Relaxed structures from a DFT study of Si at the Σ9 (114)[1-10] symmetric tilt grain boundary in fcc Rh

They can include metastable forms and reference structures, such as a clean host or a free molecule. Learned potentials proposed many of the starting structures, and made any amorphous part.

A periodic cell (215 Rh and 1 Si atoms), relaxed in r2SCAN with the first 32 atoms held:
216
Lattice="10.7498 0 0 5.3749 11.4019 0 0 0 24.5042" pbc="T T T"
Rh 3.359 2.843 0.064
Rh 6.047 2.843 0.064
Rh 8.734 2.843 0.064
Rh 11.422 2.843 0.064
Rh 6.047 10.683 0.658
Rh 8.734 10.683 0.658
Rh 11.422 10.683 0.658
Rh 14.109 10.683 0.658
Rh 3.359 6.33 1.08
Rh 6.047 6.33 1.08
Rh 8.734 6.33 1.08
Rh 11.422 6.33 1.08
Rh 2.016 1.375 1.727
Rh 4.703 1.375 1.727
Rh 7.39 1.375 1.727
Rh 10.078 1.375 1.727
Rh 3.359 7.076 22.777
Rh 6.047 7.076 22.777
Rh 8.734 7.076 22.777
Rh 11.422 7.076 22.777
Rh 2.016 0.629 23.424
Rh 4.703 0.629 23.424
Rh 7.39 0.629 23.424
Rh 10.078 0.629 23.424
Rh 4.703 4.982 23.847
Rh 7.39 4.982 23.847
Rh 10.078 4.982 23.847
Rh 12.766 4.982 23.847
Rh 4.703 8.544 24.44
Rh 7.39 8.544 24.44
Rh 10.078 8.544 24.44
Rh 12.766 8.544 24.44
Rh 2.014 4.125 2.224
Rh 4.702 4.124 2.227
Rh 7.388 4.124 2.227
Rh 10.076 4.126 2.223
Rh 6.045 8.627 2.247
Rh 8.731 8.627 2.241
Rh 11.42 8.625 2.239
Rh 14.109 8.627 2.241
Rh 6.047 11.066 3.2
Rh 8.733 11.065 3.199
Rh 11.422 11.063 3.198
Rh 14.111 11.065 3.2
Rh 4.701 6.626 3.379
Rh 7.392 6.626 3.379
Rh 10.08 6.626 3.376
Rh 12.763 6.626 3.376
Rh 3.358 2.269 3.842
Rh 6.047 2.268 3.844
Rh 8.735 2.27 3.842
Rh 11.421 2.271 3.841
Rh 4.7 9.17 4.449
Rh 7.393 9.17 4.448
Rh 10.078 9.167 4.444
Rh 12.764 9.168 4.444
Rh 3.358 4.729 4.649
Rh 8.734 4.729 4.649
Rh 6.046 4.727 4.651
Rh 11.421 4.732 4.651
Rh 2.014 0.384 5.333
Rh 4.702 0.378 5.33
Rh 7.391 0.378 5.33
Rh 10.08 0.384 5.333
Rh 6.047 7.227 5.631
Rh 8.738 7.231 5.634
Rh 11.422 7.236 5.644
Rh 14.105 7.231 5.634
Rh 2.011 2.857 6.12
Rh 4.701 2.85 6.126
Rh 7.392 2.85 6.126
Rh 10.082 2.857 6.121
Rh 6.047 9.877 6.631
Rh 8.728 9.876 6.622
Rh 11.422 9.883 6.633
Rh 14.114 9.877 6.622
Rh 4.702 5.324 6.923
Rh 7.391 5.324 6.923
Rh 10.081 5.332 6.924
Rh 12.762 5.332 6.924
Rh 0.672 0.986 7.617
Rh 3.356 0.983 7.601
Rh 6.047 0.979 7.592
Rh 8.739 0.984 7.601
Rh 4.699 7.938 7.816
Rh 7.394 7.938 7.816
Rh 10.091 7.957 7.839
Rh 12.753 7.957 7.84
Rh 3.353 3.446 8.389
Rh 6.047 3.436 8.404
Rh 8.741 3.446 8.39
Rh 11.422 3.456 8.405
Rh 7.396 10.479 8.88
Rh 10.072 10.503 8.905
Rh 12.772 10.502 8.904
Rh 15.447 10.479 8.88
Rh 3.355 6.035 9.048
Rh 8.738 6.035 9.049
Rh 6.047 6.037 9.053
Rh 11.421 6.049 9.065
Rh 2.016 1.574 10.028
Rh 4.691 1.594 10.045
Rh 7.402 1.594 10.045
Rh 10.077 1.573 10.029
Rh 6.047 8.471 10.019
Rh 8.741 8.459 10.02
Rh 14.104 8.458 10.02
Rh 11.422 8.604 10.118
Rh 4.703 4.317 10.519
Rh 7.391 4.317 10.519
Rh 10.076 4.316 10.529
Rh 12.768 4.316 10.529
Si 11.421 11.069 10.953
Rh 8.728 10.709 11.186
Rh 14.116 10.708 11.186
Rh 6.046 10.766 11.173
Rh 3.36 6.395 11.585
Rh 6.046 6.405 11.595
Rh 8.733 6.395 11.585
Rh 11.421 6.428 11.589
Rh 3.36 2.844 12.191
Rh 8.733 2.845 12.192
Rh 11.421 2.846 12.186
Rh 6.046 2.857 12.196
Rh 4.707 8.529 12.333
Rh 7.385 8.529 12.332
Rh 10.064 8.52 12.354
Rh 12.778 8.519 12.355
Rh 4.728 0.657 12.817
Rh 7.363 0.657 12.816
Rh 2.022 0.71 12.903
Rh 10.069 0.71 12.902
Rh 4.701 5.061 13.333
Rh 7.392 5.061 13.333
Rh 10.082 5.07 13.333
Rh 12.762 5.07 13.333
Rh 6.046 10.025 13.975
Rh 8.73 10.028 13.976
Rh 11.421 9.999 13.978
Rh 14.111 10.028 13.975
Rh 2.017 2.772 14.487
Rh 4.704 2.76 14.483
Rh 7.389 2.76 14.483
Rh 10.076 2.772 14.487
Rh 6.047 7.271 14.476
Rh 8.732 7.269 14.495
Rh 11.422 7.274 14.492
Rh 14.113 7.269 14.498
Rh 2.015 0.337 15.444
Rh 4.709 0.337 15.421
Rh 7.384 0.338 15.421
Rh 10.077 0.337 15.444
Rh 3.36 4.77 15.623
Rh 6.047 4.77 15.627
Rh 8.733 4.77 15.623
Rh 11.422 4.771 15.626
Rh 4.704 9.131 16.094
Rh 7.391 9.13 16.094
Rh 10.077 9.131 16.098
Rh 12.768 9.131 16.098
Rh 3.363 2.228 16.688
Rh 6.046 2.225 16.687
Rh 8.73 2.228 16.688
Rh 11.421 2.23 16.692
Rh 4.704 6.667 16.898
Rh 7.387 6.667 16.898
Rh 10.075 6.668 16.904
Rh 12.766 6.668 16.904
Rh 6.046 11.02 17.573
Rh 8.736 11.02 17.57
Rh 11.421 11.021 17.572
Rh 14.105 11.02 17.57
Rh 2.016 4.17 17.878
Rh 4.703 4.169 17.877
Rh 7.391 4.169 17.877
Rh 10.077 4.17 17.878
Rh 6.047 8.547 18.378
Rh 8.734 8.547 18.376
Rh 11.421 8.546 18.376
Rh 14.109 8.547 18.376
Rh 2.015 1.52 18.875
Rh 4.702 1.52 18.875
Rh 7.389 1.52 18.875
Rh 10.076 1.519 18.875
Rh 3.361 6.074 19.176
Rh 6.047 6.074 19.176
Rh 8.733 6.074 19.176
Rh 11.422 6.074 19.177
Rh 7.392 10.424 19.847
Rh 10.079 10.423 19.847
Rh 12.764 10.423 19.846
Rh 15.451 10.423 19.846
Rh 3.359 3.46 20.061
Rh 6.046 3.461 20.06
Rh 8.734 3.46 20.061
Rh 11.421 3.461 20.061
Rh 4.702 7.965 20.659
Rh 7.389 7.965 20.658
Rh 10.076 7.965 20.657
Rh 12.764 7.965 20.658
Rh 0.671 0.917 21.129
Rh 3.359 0.916 21.129
Rh 6.046 0.916 21.129
Rh 8.733 0.916 21.129
Rh 4.702 5.359 21.308
Rh 7.39 5.359 21.307
Rh 10.077 5.358 21.308
Rh 12.765 5.359 21.308
Rh 2.015 2.921 22.264
Rh 4.702 2.921 22.264
Rh 7.39 2.921 22.264
Rh 10.077 2.921 22.265
Rh 6.046 9.82 22.275
Rh 8.734 9.82 22.275
Rh 11.421 9.82 22.281
Rh 14.107 9.822 22.276

A periodic cell (215 Rh and 1 Si atoms), relaxed in r2SCAN with the first 32 atoms held:
216
Lattice="10.7498 0 0 5.3749 11.4019 0 0 0 24.5042" pbc="T T T"
Rh 3.359 2.843 0.064
Rh 6.047 2.843 0.064
Rh 8.734 2.843 0.064
Rh 11.422 2.843 0.064
Rh 6.047 10.683 0.658
Rh 8.734 10.683 0.658
Rh 11.422 10.683 0.658
Rh 14.109 10.683 0.658
Rh 3.359 6.33 1.08
Rh 6.047 6.33 1.08
Rh 8.734 6.33 1.08
Rh 11.422 6.33 1.08
Rh 2.016 1.375 1.727
Rh 4.703 1.375 1.727
Rh 7.39 1.375 1.727
Rh 10.078 1.375 1.727
Rh 3.359 7.076 22.777
Rh 6.047 7.076 22.777
Rh 8.734 7.076 22.777
Rh 11.422 7.076 22.777
Rh 2.016 0.629 23.424
Rh 4.703 0.629 23.424
Rh 7.39 0.629 23.424
Rh 10.078 0.629 23.424
Rh 4.703 4.982 23.847
Rh 7.39 4.982 23.847
Rh 10.078 4.982 23.847
Rh 12.766 4.982 23.847
Rh 4.703 8.544 24.44
Rh 7.39 8.544 24.44
Rh 10.078 8.544 24.44
Rh 12.766 8.544 24.44
Rh 2.014 4.117 2.227
Rh 4.702 4.117 2.228
Rh 7.39 4.116 2.23
Rh 10.077 4.118 2.228
Rh 6.046 8.62 2.241
Rh 8.733 8.62 2.24
Rh 11.42 8.621 2.24
Rh 14.108 8.62 2.24
Rh 6.047 11.056 3.2
Rh 8.733 11.056 3.199
Rh 11.422 11.058 3.201
Rh 14.111 11.056 3.199
Rh 4.703 6.615 3.375
Rh 7.39 6.614 3.375
Rh 10.078 6.615 3.375
Rh 12.765 6.615 3.375
Rh 3.358 2.259 3.849
Rh 8.735 2.258 3.849
Rh 11.422 2.259 3.847
Rh 6.047 2.259 3.852
Rh 4.703 9.157 4.446
Rh 7.39 9.157 4.446
Rh 10.078 9.157 4.445
Rh 12.765 9.157 4.445
Rh 3.358 4.716 4.654
Rh 6.046 4.717 4.654
Rh 8.735 4.715 4.654
Rh 11.421 4.717 4.655
Rh 2.014 0.365 5.334
Rh 4.704 0.367 5.33
Rh 7.39 0.366 5.33
Rh 10.081 0.365 5.334
Rh 6.047 7.212 5.631
Rh 8.736 7.212 5.629
Rh 11.422 7.215 5.629
Rh 14.107 7.212 5.629
Rh 2.014 2.837 6.136
Rh 4.701 2.84 6.133
Rh 7.393 2.84 6.133
Rh 10.08 2.837 6.137
Rh 6.047 9.852 6.637
Rh 8.735 9.86 6.63
Rh 11.421 9.866 6.632
Rh 14.108 9.86 6.63
Rh 4.7 5.307 6.931
Rh 7.393 5.306 6.931
Rh 10.081 5.307 6.934
Rh 12.762 5.308 6.934
Rh 0.672 0.961 7.613
Rh 3.362 0.96 7.589
Rh 6.047 0.965 7.603
Rh 8.733 0.96 7.589
Rh 4.697 7.913 7.814
Rh 7.397 7.913 7.814
Rh 10.082 7.918 7.816
Rh 12.762 7.918 7.816
Rh 3.352 3.413 8.426
Rh 6.047 3.419 8.418
Rh 8.743 3.413 8.427
Rh 11.422 3.422 8.425
Rh 7.392 10.466 8.883
Rh 10.076 10.473 8.883
Rh 12.767 10.473 8.883
Rh 15.452 10.466 8.883
Rh 3.352 6.022 9.059
Rh 6.047 6.02 9.054
Rh 8.741 6.022 9.059
Rh 11.421 6.01 9.073
Rh 4.702 1.568 10.028
Rh 7.394 1.568 10.027
Rh 6.048 8.457 10.011
Rh 8.738 8.464 10.016
Rh 11.423 8.475 10.015
Rh 14.108 8.464 10.016
Rh 2.023 1.543 10.061
Rh 10.073 1.543 10.062
Rh 4.691 4.315 10.523
Rh 7.404 4.315 10.523
Rh 10.114 4.265 10.618
Rh 12.731 4.265 10.617
Rh 6.047 10.722 11.181
Rh 8.74 10.749 11.186
Rh 14.104 10.75 11.186
Rh 11.422 10.773 11.177
Rh 3.363 6.411 11.587
Rh 6.047 6.404 11.587
Rh 8.731 6.41 11.587
Rh 11.422 6.422 11.583
Si 11.424 2.667 11.968
Rh 3.416 2.873 12.219
Rh 6.047 2.869 12.198
Rh 8.677 2.873 12.219
Rh 4.702 8.542 12.326
Rh 7.392 8.541 12.326
Rh 10.077 8.55 12.324
Rh 12.766 8.55 12.324
Rh 4.698 0.721 12.908
Rh 7.395 0.721 12.908
Rh 1.99 0.784 12.853
Rh 10.103 0.784 12.851
Rh 4.701 5.09 13.344
Rh 7.394 5.091 13.345
Rh 10.087 5.136 13.351
Rh 12.759 5.136 13.351
Rh 6.047 10.06 13.946
Rh 8.739 10.034 13.976
Rh 11.421 10.036 13.977
Rh 14.104 10.034 13.976
Rh 1.979 2.824 14.439
Rh 10.115 2.823 14.439
Rh 4.697 2.791 14.501
Rh 7.397 2.791 14.501
Rh 6.048 7.291 14.479
Rh 8.728 7.304 14.511
Rh 11.423 7.295 14.49
Rh 14.117 7.305 14.511
Rh 2.015 0.369 15.417
Rh 4.699 0.354 15.444
Rh 7.395 0.354 15.444
Rh 10.079 0.369 15.417
Rh 3.353 4.791 15.629
Rh 6.047 4.789 15.629
Rh 8.741 4.791 15.629
Rh 11.422 4.801 15.634
Rh 10.077 9.149 16.095
Rh 12.768 9.149 16.095
Rh 4.707 9.154 16.081
Rh 7.389 9.154 16.081
Rh 3.356 2.248 16.69
Rh 6.047 2.246 16.695
Rh 8.738 2.248 16.69
Rh 11.422 2.261 16.674
Rh 4.705 6.691 16.905
Rh 7.387 6.691 16.905
Rh 10.074 6.691 16.913
Rh 12.768 6.691 16.913
Rh 6.046 11.04 17.561
Rh 8.726 11.038 17.568
Rh 11.421 11.036 17.573
Rh 14.117 11.037 17.567
Rh 2.017 4.186 17.883
Rh 4.703 4.189 17.879
Rh 7.391 4.189 17.879
Rh 10.077 4.186 17.882
Rh 6.047 8.566 18.372
Rh 8.733 8.564 18.376
Rh 11.422 8.564 18.375
Rh 14.11 8.564 18.376
Rh 2.011 1.535 18.871
Rh 4.694 1.535 18.867
Rh 7.398 1.535 18.868
Rh 10.082 1.534 18.871
Rh 3.361 6.09 19.179
Rh 6.047 6.091 19.179
Rh 8.733 6.09 19.179
Rh 11.422 6.089 19.18
Rh 7.389 10.435 19.843
Rh 10.077 10.435 19.845
Rh 12.768 10.435 19.845
Rh 15.456 10.435 19.843
Rh 3.358 3.471 20.062
Rh 6.046 3.468 20.06
Rh 8.734 3.471 20.062
Rh 11.421 3.47 20.062
Rh 4.702 7.977 20.661
Rh 7.389 7.977 20.661
Rh 10.076 7.976 20.66
Rh 12.765 7.977 20.66
Rh 0.671 0.925 21.13
Rh 3.359 0.926 21.127
Rh 6.046 0.927 21.119
Rh 8.734 0.926 21.127
Rh 4.704 5.365 21.308
Rh 7.389 5.365 21.307
Rh 10.077 5.366 21.307
Rh 12.765 5.366 21.307
Rh 2.015 2.926 22.265
Rh 4.703 2.925 22.263
Rh 7.39 2.926 22.263
Rh 10.077 2.926 22.265
Rh 6.046 9.827 22.279
Rh 8.732 9.826 22.275
Rh 11.421 9.83 22.274
Rh 14.109 9.826 22.274

A periodic cell (215 Rh and 1 Si atoms), relaxed in r2SCAN with the first 32 atoms held:
216
Lattice="10.7498 0 0 5.3749 11.4019 0 0 0 24.5042" pbc="T T T"
Rh 3.359 2.843 0.064
Rh 6.047 2.843 0.064
Rh 8.734 2.843 0.064
Rh 11.422 2.843 0.064
Rh 6.047 10.683 0.658
Rh 8.734 10.683 0.658
Rh 11.422 10.683 0.658
Rh 14.109 10.683 0.658
Rh 3.359 6.33 1.08
Rh 6.047 6.33 1.08
Rh 8.734 6.33 1.08
Rh 11.422 6.33 1.08
Rh 2.016 1.375 1.727
Rh 4.703 1.375 1.727
Rh 7.39 1.375 1.727
Rh 10.078 1.375 1.727
Rh 3.359 7.076 22.777
Rh 6.047 7.076 22.777
Rh 8.734 7.076 22.777
Rh 11.422 7.076 22.777
Rh 2.016 0.629 23.424
Rh 4.703 0.629 23.424
Rh 7.39 0.629 23.424
Rh 10.078 0.629 23.424
Rh 4.703 4.982 23.847
Rh 7.39 4.982 23.847
Rh 10.078 4.982 23.847
Rh 12.766 4.982 23.847
Rh 4.703 8.544 24.44
Rh 7.39 8.544 24.44
Rh 10.078 8.544 24.44
Rh 12.766 8.544 24.44
Rh 2.015 4.122 2.221
Rh 4.702 4.122 2.224
Rh 7.39 4.122 2.221
Rh 10.077 4.122 2.225
Rh 6.046 8.624 2.24
Rh 8.733 8.624 2.24
Rh 11.42 8.624 2.242
Rh 14.108 8.624 2.242
Rh 6.044 11.059 3.192
Rh 8.737 11.059 3.193
Rh 11.423 11.062 3.197
Rh 14.107 11.062 3.197
Rh 4.703 6.622 3.373
Rh 7.39 6.624 3.372
Rh 10.078 6.622 3.373
Rh 12.765 6.622 3.374
Rh 3.361 2.264 3.843
Rh 6.049 2.269 3.839
Rh 8.732 2.269 3.839
Rh 11.42 2.264 3.843
Rh 4.705 9.166 4.447
Rh 7.39 9.164 4.45
Rh 10.075 9.166 4.447
Rh 12.765 9.166 4.45
Rh 3.36 4.725 4.65
Rh 6.048 4.724 4.644
Rh 8.732 4.724 4.644
Rh 11.419 4.725 4.65
Rh 2.016 0.373 5.316
Rh 4.713 0.372 5.309
Rh 7.391 0.373 5.33
Rh 10.068 0.373 5.309
Rh 6.047 7.221 5.626
Rh 8.734 7.221 5.626
Rh 11.422 7.23 5.626
Rh 14.109 7.229 5.626
Rh 4.713 2.849 6.123
Rh 7.39 2.848 6.133
Rh 10.068 2.85 6.123
Rh 2.016 2.855 6.109
Rh 6.052 9.879 6.637
Rh 8.729 9.879 6.638
Rh 11.418 9.877 6.638
Rh 14.113 9.877 6.637
Rh 4.708 5.332 6.913
Rh 7.391 5.318 6.922
Rh 10.073 5.333 6.912
Rh 12.765 5.326 6.919
Rh 0.664 0.972 7.567
Rh 3.368 0.972 7.567
Rh 6.046 0.973 7.601
Rh 8.736 0.972 7.601
Rh 4.707 7.936 7.814
Rh 7.391 7.924 7.81
Rh 10.074 7.936 7.815
Rh 12.766 7.933 7.815
Rh 3.357 3.443 8.384
Rh 6.041 3.422 8.409
Rh 8.739 3.422 8.409
Rh 11.423 3.443 8.386
Rh 7.391 10.534 8.919
Rh 10.073 10.483 8.894
Rh 12.765 10.496 8.892
Rh 15.458 10.483 8.894
Rh 3.357 6.037 9.055
Rh 6.044 6.028 9.051
Rh 8.737 6.028 9.051
Rh 11.423 6.037 9.055
Si 2.015 1.634 9.699
Rh 7.392 1.577 10.042
Rh 6.055 8.47 10.017
Rh 8.728 8.47 10.017
Rh 11.419 8.484 10.018
Rh 14.114 8.484 10.018
Rh 4.447 1.56 10.077
Rh 10.333 1.559 10.077
Rh 4.696 4.309 10.525
Rh 7.391 4.3 10.512
Rh 10.085 4.309 10.525
Rh 12.766 4.288 10.513
Rh 6.057 10.728 11.222
Rh 8.725 10.727 11.223
Rh 11.42 10.772 11.184
Rh 14.111 10.772 11.183
Rh 3.358 6.409 11.591
Rh 6.047 6.399 11.583
Rh 8.734 6.398 11.583
Rh 11.422 6.408 11.591
Rh 3.352 2.874 12.222
Rh 6.045 2.861 12.196
Rh 8.735 2.861 12.196
Rh 11.429 2.873 12.222
Rh 4.699 8.531 12.331
Rh 7.39 8.516 12.341
Rh 10.081 8.531 12.331
Rh 12.764 8.549 12.319
Rh 2.015 0.721 12.918
Rh 4.7 0.726 12.915
Rh 7.39 0.724 12.908
Rh 10.08 0.726 12.914
Rh 4.705 5.085 13.345
Rh 7.391 5.079 13.338
Rh 10.076 5.085 13.344
Rh 12.765 5.073 13.337
Rh 6.046 10.025 13.976
Rh 8.734 10.025 13.977
Rh 11.421 10.033 13.975
Rh 14.108 10.033 13.975
Rh 2.016 2.784 14.51
Rh 4.704 2.785 14.503
Rh 7.39 2.782 14.495
Rh 10.077 2.785 14.503
Rh 6.047 7.273 14.493
Rh 8.735 7.273 14.493
Rh 11.422 7.291 14.487
Rh 14.11 7.291 14.487
Rh 2.016 0.337 15.459
Rh 4.703 0.342 15.454
Rh 7.39 0.342 15.451
Rh 10.078 0.342 15.453
Rh 3.358 4.787 15.634
Rh 6.048 4.783 15.636
Rh 8.733 4.783 15.635
Rh 11.423 4.787 15.634
Rh 4.703 9.139 16.099
Rh 7.391 9.136 16.096
Rh 10.079 9.139 16.099
Rh 12.766 9.14 16.097
Rh 3.36 2.236 16.705
Rh 6.046 2.24 16.696
Rh 8.735 2.24 16.696
Rh 11.421 2.236 16.705
Rh 4.701 6.68 16.909
Rh 7.39 6.68 16.911
Rh 10.077 6.68 16.909
Rh 12.764 6.682 16.906
Rh 6.045 11.025 17.582
Rh 8.734 11.024 17.582
Rh 11.422 11.025 17.583
Rh 14.107 11.025 17.582
Rh 2.016 4.181 17.883
Rh 4.703 4.179 17.884
Rh 7.391 4.177 17.886
Rh 10.078 4.179 17.884
Rh 6.047 8.553 18.381
Rh 8.734 8.553 18.382
Rh 11.421 8.554 18.382
Rh 14.109 8.554 18.381
Rh 2.015 1.523 18.884
Rh 4.704 1.523 18.883
Rh 7.39 1.524 18.881
Rh 10.075 1.523 18.883
Rh 3.36 6.082 19.181
Rh 6.047 6.081 19.181
Rh 8.734 6.081 19.181
Rh 11.421 6.082 19.181
Rh 7.391 10.427 19.855
Rh 10.078 10.427 19.856
Rh 12.766 10.427 19.856
Rh 15.453 10.427 19.856
Rh 3.359 3.465 20.063
Rh 6.046 3.464 20.064
Rh 8.734 3.464 20.064
Rh 11.421 3.465 20.063
Rh 4.701 7.969 20.662
Rh 7.389 7.97 20.662
Rh 10.077 7.969 20.662
Rh 12.764 7.969 20.662
Rh 0.672 0.92 21.134
Rh 3.358 0.92 21.133
Rh 6.045 0.92 21.134
Rh 8.734 0.92 21.134
Rh 4.702 5.361 21.309
Rh 7.39 5.361 21.309
Rh 10.078 5.361 21.309
Rh 12.765 5.361 21.309
Rh 2.015 2.923 22.266
Rh 4.702 2.924 22.266
Rh 7.39 2.923 22.266
Rh 10.077 2.924 22.266
Rh 6.046 9.822 22.283
Rh 8.733 9.822 22.283
Rh 11.421 9.822 22.282
Rh 14.108 9.822 22.282

A periodic cell (216 Rh and 1 Si atoms), relaxed in r2SCAN with the first 32 atoms held:
217
Lattice="10.7498 0 0 5.3749 11.4019 0 0 0 24.5042" pbc="T T T"
Rh 3.359 2.843 0.064
Rh 6.047 2.843 0.064
Rh 8.734 2.843 0.064
Rh 11.422 2.843 0.064
Rh 6.047 10.683 0.658
Rh 8.734 10.683 0.658
Rh 11.422 10.683 0.658
Rh 14.109 10.683 0.658
Rh 3.359 6.33 1.08
Rh 6.047 6.33 1.08
Rh 8.734 6.33 1.08
Rh 11.422 6.33 1.08
Rh 2.016 1.375 1.727
Rh 4.703 1.375 1.727
Rh 7.39 1.375 1.727
Rh 10.078 1.375 1.727
Rh 3.359 7.076 22.777
Rh 6.047 7.076 22.777
Rh 8.734 7.076 22.777
Rh 11.422 7.076 22.777
Rh 2.016 0.629 23.424
Rh 4.703 0.629 23.424
Rh 7.39 0.629 23.424
Rh 10.078 0.629 23.424
Rh 4.703 4.982 23.847
Rh 7.39 4.982 23.847
Rh 10.078 4.982 23.847
Rh 12.766 4.982 23.847
Rh 4.703 8.544 24.44
Rh 7.39 8.544 24.44
Rh 10.078 8.544 24.44
Rh 12.766 8.544 24.44
Rh 2.014 4.123 2.218
Rh 4.702 4.122 2.219
Rh 7.39 4.121 2.219
Rh 10.078 4.122 2.218
Rh 6.046 8.622 2.231
Rh 8.736 8.621 2.231
Rh 11.421 8.621 2.231
Rh 14.105 8.621 2.231
Rh 6.047 11.059 3.187
Rh 8.74 11.057 3.185
Rh 11.422 11.057 3.191
Rh 14.104 11.057 3.185
Rh 4.702 6.623 3.367
Rh 7.391 6.623 3.367
Rh 10.08 6.62 3.37
Rh 12.764 6.62 3.371
Rh 3.361 2.265 3.829
Rh 6.047 2.26 3.838
Rh 8.733 2.264 3.829
Rh 11.422 2.263 3.83
Rh 4.697 9.161 4.422
Rh 7.396 9.161 4.422
Rh 10.082 9.156 4.431
Rh 12.762 9.156 4.431
Rh 3.359 4.722 4.634
Rh 6.046 4.721 4.63
Rh 8.734 4.722 4.633
Rh 11.421 4.721 4.636
Rh 2.036 0.362 5.302
Rh 4.71 0.365 5.317
Rh 7.384 0.365 5.317
Rh 10.058 0.362 5.302
Rh 6.047 7.228 5.606
Rh 8.738 7.222 5.619
Rh 11.422 7.222 5.631
Rh 14.106 7.222 5.619
Rh 2.019 2.845 6.105
Rh 4.705 2.84 6.103
Rh 7.389 2.84 6.103
Rh 10.074 2.845 6.105
Rh 6.047 9.847 6.586
Rh 8.739 9.861 6.598
Rh 11.422 9.854 6.615
Rh 14.105 9.862 6.599
Rh 4.706 5.321 6.892
Rh 7.388 5.321 6.892
Rh 10.08 5.32 6.906
Rh 12.763 5.32 6.906
Rh 0.672 0.988 7.466
Rh 6.048 0.947 7.58
Rh 3.373 0.974 7.595
Rh 8.722 0.974 7.596
Rh 4.713 7.906 7.804
Rh 7.382 7.906 7.804
Rh 10.075 7.932 7.816
Rh 12.769 7.932 7.816
Rh 3.372 3.474 8.333
Rh 8.722 3.474 8.333
Rh 6.047 3.406 8.376
Rh 11.422 3.445 8.405
Rh 7.465 10.354 8.836
Rh 15.379 10.354 8.838
Rh 10.083 10.452 8.879
Rh 12.761 10.453 8.879
Rh 3.369 6.033 9.037
Rh 6.047 5.984 9.026
Rh 8.725 6.033 9.037
Rh 11.422 6.052 9.041
Si 0.674 0.494 9.762
Rh 4.779 1.51 9.994
Rh 7.316 1.51 10.006
Rh 6.048 8.37 10.041
Rh 11.423 8.465 10.035
Rh 8.733 8.452 10.057
Rh 14.113 8.452 10.057
Rh 2.305 1.899 10.167
Rh 9.792 1.9 10.164
Rh 4.706 4.276 10.494
Rh 7.388 4.276 10.494
Rh 10.087 4.401 10.538
Rh 12.756 4.401 10.538
Rh 8.737 10.776 11.189
Rh 11.42 10.759 11.194
Rh 14.104 10.776 11.19
Rh 6.046 10.452 11.481
Rh 6.046 6.328 11.573
Rh 3.361 6.38 11.584
Rh 8.731 6.381 11.584
Rh 11.421 6.424 11.617
Rh 6.045 2.912 12.235
Rh 11.42 2.939 12.249
Rh 3.361 2.981 12.312
Rh 8.73 2.978 12.31
Rh 4.692 8.423 12.434
Rh 7.4 8.422 12.434
Rh 10.068 8.541 12.352
Rh 12.773 8.541 12.352
Rh 2.014 0.767 12.902
Rh 4.698 0.772 12.9
Rh 7.392 0.771 12.901
Rh 10.077 0.767 12.902
Rh 4.708 5.133 13.402
Rh 7.385 5.133 13.402
Rh 10.078 5.139 13.396
Rh 12.764 5.14 13.397
Rh 6.046 10.024 14.048
Rh 8.733 10.063 13.971
Rh 11.42 10.061 13.971
Rh 14.108 10.062 13.971
Rh 2.007 2.811 14.542
Rh 4.712 2.808 14.539
Rh 7.381 2.808 14.539
Rh 10.085 2.811 14.542
Rh 11.422 7.311 14.516
Rh 6.047 7.292 14.594
Rh 8.738 7.306 14.557
Rh 14.106 7.306 14.556
Rh 2.017 0.369 15.459
Rh 4.703 0.367 15.453
Rh 7.389 0.367 15.453
Rh 10.075 0.369 15.459
Rh 3.356 4.801 15.675
Rh 6.047 4.793 15.681
Rh 8.737 4.801 15.674
Rh 11.421 4.808 15.673
Rh 4.693 9.164 16.127
Rh 7.402 9.164 16.127
Rh 10.081 9.166 16.106
Rh 12.763 9.166 16.107
Rh 6.046 2.246 16.732
Rh 3.36 2.251 16.724
Rh 8.733 2.251 16.724
Rh 11.421 2.254 16.727
Rh 4.7 6.697 16.94
Rh 7.391 6.697 16.941
Rh 10.078 6.702 16.936
Rh 12.763 6.702 16.936
Rh 6.045 11.045 17.591
Rh 8.736 11.043 17.591
Rh 11.42 11.042 17.589
Rh 14.105 11.043 17.591
Rh 2.015 4.192 17.911
Rh 4.702 4.191 17.912
Rh 7.39 4.191 17.912
Rh 10.077 4.193 17.911
Rh 6.047 8.572 18.397
Rh 8.737 8.571 18.398
Rh 11.421 8.569 18.392
Rh 14.105 8.571 18.398
Rh 2.016 1.533 18.898
Rh 4.702 1.532 18.9
Rh 7.39 1.532 18.9
Rh 10.075 1.533 18.898
Rh 3.357 6.096 19.2
Rh 6.046 6.096 19.2
Rh 8.735 6.096 19.2
Rh 11.421 6.095 19.202
Rh 7.391 10.438 19.862
Rh 10.078 10.437 19.862
Rh 12.765 10.437 19.863
Rh 15.453 10.438 19.863
Rh 3.358 3.47 20.079
Rh 6.046 3.47 20.079
Rh 8.734 3.47 20.079
Rh 11.421 3.469 20.079
Rh 4.701 7.979 20.67
Rh 7.389 7.98 20.67
Rh 10.077 7.979 20.672
Rh 12.762 7.979 20.672
Rh 0.671 0.926 21.142
Rh 3.358 0.925 21.142
Rh 6.046 0.924 21.143
Rh 8.733 0.925 21.142
Rh 4.701 5.365 21.317
Rh 7.39 5.365 21.317
Rh 10.078 5.363 21.32
Rh 12.764 5.363 21.319
Rh 2.015 2.925 22.274
Rh 4.702 2.926 22.273
Rh 7.39 2.926 22.274
Rh 10.077 2.925 22.274
Rh 6.045 9.828 22.288
Rh 8.733 9.828 22.288
Rh 11.42 9.827 22.288
Rh 14.108 9.826 22.288
